Relaxed surfaces of CaMoO3 (Pnma)

Miller indices refer to the conventional cell with roughly a = 5.6 Å, b = 7.8 Å, c = 5.5 Å. A slab's termination, or an adsorbate's site, needn't be the most stable one. Unless it was free, the lattice is the bulk crystal's, which may come from another functional.

A (010) slab with H added as an adsorbate (4 Ca, 1 H, 4 Mo and 12 O atoms, net moment 1 μB), relaxed in r2SCAN+U with the first 6 atoms held:
21
Lattice="5.4788 0 0 0 5.6659 0 0 0 22.7475" pbc="T T F"
O 0.554 0.148 6.251
Ca 2.687 5.542 6.544
O 4.089 4.05 7.534
O 3.847 1.183 7.89
Mo 0.006 0.052 8.026
Mo 2.84 2.845 8.297
O 1.609 4.46 8.449
O 1.242 1.611 8.688
Ca 2.685 0.242 10.036
O 4.907 5.325 10.03
O 3.324 2.497 10.212
Ca 0.155 3.083 10.161
O 1.683 4.48 11.477
O 1.133 1.725 11.925
Mo 0.067 5.645 11.904
Mo 2.777 2.954 12.23
O 4.498 3.908 12.359
O 3.986 1.147 12.925
H 3.355 0.521 13.3
Ca 0.102 2.675 13.776
O 2.191 3.18 14.009

A (010) slab with H added as an adsorbate (4 Ca, 1 H, 4 Mo and 12 O atoms, net moment 1 μB), relaxed in r2SCAN+U with the first 6 atoms held:
21
Lattice="5.4788 0 0 0 5.6659 0 0 0 22.7475" pbc="T T F"
O 0.554 0.148 6.251
Ca 2.687 5.542 6.544
O 4.089 4.05 7.534
O 3.847 1.183 7.89
Mo 0.006 0.052 8.026
Mo 2.84 2.845 8.297
O 1.553 4.426 8.467
O 1.286 1.572 8.717
Ca 0.13 3.083 10.111
O 4.996 5.454 10.087
Ca 2.74 5.624 10.092
O 3.293 3.12 10.182
O 1.9 1.233 11.786
O 1.281 4.124 11.802
Mo 0.204 0.279 11.907
O 4.686 2.042 12.319
Mo 2.886 2.934 12.261
O 3.998 4.792 12.742
H 3.341 5.415 13.081
Ca 0.218 3.394 13.728
O 2.323 2.909 14.049

A (010) slab with H added as an adsorbate (4 Ca, 1 H, 4 Mo and 12 O atoms, net moment 1 μB), relaxed in r2SCAN+U with the first 6 atoms held:
21
Lattice="5.4788 0 0 0 5.6659 0 0 0 22.7475" pbc="T T F"
O 0.554 0.148 6.251
Ca 2.687 5.542 6.544
O 4.089 4.05 7.534
O 3.847 1.183 7.89
Mo 0.006 0.052 8.026
Mo 2.84 2.845 8.297
O 1.623 4.475 8.492
O 1.231 1.621 8.668
Ca 2.66 0.277 10.038
O 4.986 5.33 10.041
O 3.267 2.519 10.207
Ca 0.064 3.039 10.157
O 1.056 1.76 11.838
O 1.801 4.685 11.826
Mo 5.305 0.032 11.99
Mo 2.762 2.794 12.332
O 4.449 3.846 12.378
H 2.292 5.231 12.471
O 3.894 1.099 12.843
Ca 0.023 2.58 13.798
O 2.157 3.009 14.074

A (010) slab with H added as an adsorbate (4 Ca, 1 H, 4 Mo and 12 O atoms, net moment 1 μB), relaxed in r2SCAN+U with the first 6 atoms held:
21
Lattice="5.4788 0 0 0 5.6659 0 0 0 22.7475" pbc="T T F"
O 0.554 0.148 6.251
Ca 2.687 5.542 6.544
O 4.089 4.05 7.534
O 3.847 1.183 7.89
Mo 0.006 0.052 8.026
Mo 2.84 2.845 8.297
O 1.617 4.463 8.49
O 1.257 1.607 8.663
O 4.955 5.349 10.042
Ca 0.139 3.056 10.114
Ca 2.681 0.22 10.15
O 3.251 2.593 10.21
O 1.607 4.351 11.631
O 1.19 1.567 11.745
Mo 0.02 5.552 12.06
Mo 2.805 2.78 12.196
O 4.025 1.176 12.369
O 4.475 3.854 12.357
Ca 0.091 2.406 13.704
H 0.393 0.074 13.839
O 2.298 2.861 13.892

A (010) slab with H added as an adsorbate (4 Ca, 1 H, 4 Mo and 12 O atoms, net moment 1 μB), relaxed in r2SCAN+U with the first 6 atoms held:
21
Lattice="5.4788 0 0 0 5.6659 0 0 0 22.7475" pbc="T T F"
O 0.554 0.148 6.251
Ca 2.687 5.542 6.544
O 4.089 4.05 7.534
O 3.847 1.183 7.89
Mo 0.006 0.052 8.026
Mo 2.84 2.845 8.297
O 1.599 4.466 8.495
O 1.243 1.609 8.675
Ca 0.149 3.095 10.094
O 4.886 5.348 10.059
Ca 2.589 0.248 10.155
O 3.355 2.519 10.175
O 1.453 4.45 11.603
O 1.086 1.641 11.796
Mo 5.342 0.038 11.972
Mo 2.753 2.886 12.147
O 4.344 4.12 12.502
O 4.094 1.258 12.755
Ca 0.092 2.744 13.611
O 2.212 3.203 14.234
H 2.496 4.108 14.397

A (010) slab with H added as an adsorbate (4 Ca, 1 H, 4 Mo and 12 O atoms, net moment 1 μB), relaxed in r2SCAN+U with the first 6 atoms held:
21
Lattice="5.4788 0 0 0 5.6659 0 0 0 22.7475" pbc="T T F"
O 0.554 0.148 6.251
Ca 2.687 5.542 6.544
O 4.089 4.05 7.534
O 3.847 1.183 7.89
Mo 0.006 0.052 8.026
Mo 2.84 2.845 8.297
O 1.606 4.463 8.495
O 1.245 1.606 8.701
O 4.886 5.328 10.03
Ca 0.15 3.102 10.112
Ca 2.626 0.242 10.152
O 3.364 2.513 10.178
O 1.555 4.37 11.608
Mo 5.408 0.063 11.928
O 1.188 1.686 11.883
Mo 2.789 2.899 12.141
O 4.315 4.072 12.44
O 4.016 1.38 12.685
Ca 0.075 2.765 13.617
O 2.221 3.238 14.216
H 2.493 4.151 14.36

A (010) slab (4 Ca, 4 Mo and 12 O atoms), relaxed in r2SCAN+U with the first 6 atoms held:
20
Lattice="5.4788 0 0 0 5.6659 0 0 0 22.7475" pbc="T T F"
O 0.554 0.148 6.251
Ca 2.687 5.542 6.544
O 4.089 4.05 7.534
O 3.847 1.183 7.89
Mo 0.006 0.052 8.026
Mo 2.84 2.845 8.297
O 1.602 4.468 8.488
O 1.243 1.611 8.667
Ca 2.606 0.244 10.136
Ca 0.135 3.078 10.116
O 4.909 5.359 10.053
O 3.31 2.526 10.198
O 1.497 4.441 11.582
O 1.139 1.632 11.762
Mo 5.382 0.013 11.954
Mo 2.736 2.885 12.225
O 4.372 4.018 12.362
O 4.128 1.218 12.717
Ca 0.049 2.708 13.709
O 2.184 2.978 13.997
